Relaxed structures: P42/mnm MgF2(100) on R-3m Sr3V2O8(01-12)

3 cells of MgF2(100) on 1 of Sr3V2O8(01-12), with [01-1] along [2-1-10]; the film is strained by +3.6% and −3.8% in the plane and +0.6% along its normal. The learned potential PET-MAD placed the film on the substrate, for up to three pairs of terminations. DFT then relaxed up to 6 Å on each side of the interface, with the rest of the substrate held and the rest of the film rigid, and the same atoms of each slab alone.

The interface (48 F, 24 Mg, 40 O, 15 Sr and 10 V atoms), relaxed in r2SCAN+rVV10:
137
Lattice="5.5787 0 0 0 7.4446 0 0 0 53.76" pbc="T T F"
O 2.36 3.59 6.518
Sr 0.087 2.87 7.164
O 2.171 6.241 7.287
V 2.671 4.713 7.744
O 4.346 4.606 8.292
O 4.302 1.287 8.558
O 1.396 1.446 8.677
Sr 0.252 6.611 8.87
O 1.559 4.33 9.034
V 2.868 1.159 9.491
O 2.737 7.092 10.27
Sr 0.032 2.867 10.514
O 2.99 2.358 10.714
O 5.512 5.378 11.055
Sr 2.805 4.876 11.301
O 0.037 0.682 11.529
V 0 6.603 12.255
O 1.395 3.368 12.914
O 4.183 3.368 12.914
Sr 2.789 1.174 13.074
O 1.395 6.424 13.234
O 4.183 6.424 13.234
V 0 3.189 13.893
O 0 1.658 14.628
Sr 2.789 4.953 14.833
O 0 4.414 15.093
O 2.789 0.024 15.411
Sr 0 6.93 15.671
O 2.789 2.78 15.876
V 2.789 1.248 16.611
O 1.394 5.458 17.269
O 4.185 5.458 17.269
Sr 0 3.264 17.43
O 1.394 1.07 17.59
O 4.185 1.07 17.59
V 2.789 5.28 18.249
O 2.789 3.748 18.984
Sr 0 7.043 19.189
O 2.789 6.504 19.448
O 0 2.114 19.767
Sr 2.789 1.576 20.026
O 0 4.87 20.232
V 0 3.339 20.966
O 1.395 0.104 21.625
O 4.183 0.104 21.625
Sr 2.789 5.354 21.785
O 1.395 3.16 21.946
O 4.183 3.16 21.946
V 0 7.37 22.604
O 5.573 5.803 23.213
Sr 2.79 1.548 23.488
O 0.028 1.117 23.877
O 2.788 6.637 24.107
O 2.689 3.936 24.265
Sr 0.007 3.683 24.358
V 2.737 5.361 25.211
O 3.373 1.356 25.979
O 4.2 5.297 26.106
O 1.311 5.442 26.142
Sr 5.461 0.058 26.169
O 0.925 2.536 26.478
V 2.353 1.872 27.229
Sr 5.511 4.333 27.877
O 1.728 0.55 28.117
O 3.235 2.937 28.254
F 4.816 6.951 28.681
F 2.336 5.252 29.344
F 0.646 2.722 29.407
Mg 0.645 0.793 29.838
Mg 2.429 3.394 30.037
Mg 3.93 6.052 30.116
F 4.211 4.185 30.707
F 2.267 1.551 30.844
F 0.231 6.582 30.905
F 4.938 1.56 31.387
F 1.363 4.092 31.58
F 3.039 6.62 31.634
Mg 5.2 3.36 32.253
Mg 3.266 0.967 32.406
Mg 1.334 5.899 32.405
F 1.553 0.248 33.245
F 3.472 2.757 33.177
F 5.247 5.149 33.203
F 4.368 0.236 33.83
F 0.656 2.694 33.792
F 2.467 5.21 33.861
Mg 0.469 0.936 34.691
Mg 2.328 3.417 34.691
Mg 4.188 5.899 34.691
F 2.142 1.651 35.565
F 4.002 4.132 35.565
F 0.282 6.614 35.565
F 4.931 1.65 36.123
F 1.212 4.132 36.123
F 3.072 6.613 36.123
Mg 3.257 0.935 36.997
Mg 5.116 3.417 36.997
Mg 1.397 5.898 36.997
F 1.584 0.22 37.873
F 3.444 2.702 37.873
F 5.303 5.184 37.873
F 4.374 0.222 38.429
F 0.655 2.704 38.429
F 2.515 5.185 38.429
Mg 0.469 0.936 39.306
Mg 2.328 3.417 39.306
Mg 4.188 5.899 39.306
F 2.142 1.651 40.181
F 4.002 4.132 40.181
F 0.282 6.614 40.181
F 4.931 1.65 40.739
F 1.212 4.132 40.739
F 3.072 6.613 40.739
Mg 3.257 0.935 41.612
Mg 5.116 3.417 41.612
Mg 1.397 5.898 41.612
F 1.571 0.229 42.482
F 3.431 2.711 42.482
F 5.29 5.192 42.482
F 4.356 0.235 43.081
F 0.637 2.717 43.081
F 2.496 5.198 43.081
Mg 0.468 0.934 43.941
Mg 2.328 3.415 43.941
Mg 4.187 5.897 43.941
F 2.177 1.621 44.788
F 4.037 4.102 44.788
F 0.318 6.584 44.788
F 5.02 1.594 45.473
F 1.301 4.076 45.473
F 3.161 6.558 45.473
Mg 3.209 0.975 46.297
Mg 5.069 3.456 46.297
Mg 1.349 5.938 46.297
F 1.775 0.106 47.239
F 3.634 2.587 47.239
F 5.494 5.069 47.239

The strained slab of P42/mnm MgF2(100) alone (48 F and 24 Mg atoms), relaxed in r2SCAN+rVV10:
72
Lattice="5.5787 0 0 0 7.4446 0 0 0 32" pbc="T T F"
F 4.562 0.116 6.929
F 0.843 2.598 6.929
F 2.702 5.08 6.929
Mg 0.426 0.979 7.855
Mg 2.286 3.46 7.855
Mg 4.145 5.942 7.855
F 2.238 1.599 8.681
F 4.097 4.08 8.681
F 0.378 6.562 8.681
F 4.978 1.624 9.367
F 1.259 4.105 9.367
F 3.118 6.587 9.367
Mg 3.268 0.938 10.206
Mg 5.128 3.419 10.206
Mg 1.409 5.901 10.206
F 1.577 0.237 11.069
F 3.436 2.719 11.069
F 5.296 5.2 11.069
F 4.367 0.235 11.673
F 0.647 2.716 11.673
F 2.507 5.198 11.673
Mg 0.476 0.94 12.54
Mg 2.335 3.422 12.54
Mg 4.195 5.903 12.54
F 2.149 1.655 13.414
F 4.008 4.136 13.414
F 0.289 6.617 13.414
F 4.938 1.654 13.972
F 1.219 4.136 13.972
F 3.079 6.617 13.972
Mg 3.264 0.939 14.846
Mg 5.123 3.421 14.846
Mg 1.404 5.902 14.846
F 1.591 0.224 15.722
F 3.45 2.706 15.722
F 5.31 5.188 15.722
F 4.381 0.226 16.278
F 0.662 2.708 16.278
F 2.522 5.189 16.278
Mg 0.476 0.94 17.155
Mg 2.335 3.422 17.155
Mg 4.195 5.903 17.155
F 2.149 1.655 18.029
F 4.008 4.136 18.029
F 0.289 6.617 18.029
F 4.938 1.654 18.587
F 1.219 4.136 18.587
F 3.079 6.617 18.587
Mg 3.264 0.939 19.461
Mg 5.123 3.421 19.461
Mg 1.404 5.902 19.461
F 1.578 0.233 20.331
F 3.438 2.715 20.331
F 5.297 5.196 20.331
F 4.363 0.239 20.93
F 0.644 2.721 20.93
F 2.503 5.202 20.93
Mg 0.475 0.938 21.789
Mg 2.334 3.419 21.789
Mg 4.194 5.901 21.789
F 2.184 1.625 22.637
F 4.044 4.106 22.637
F 0.325 6.588 22.637
F 5.027 1.598 23.321
F 1.308 4.08 23.321
F 3.167 6.561 23.321
Mg 3.216 0.979 24.146
Mg 5.075 3.46 24.146
Mg 1.356 5.942 24.146
F 1.782 0.11 25.088
F 3.641 2.591 25.088
F 5.501 5.073 25.088
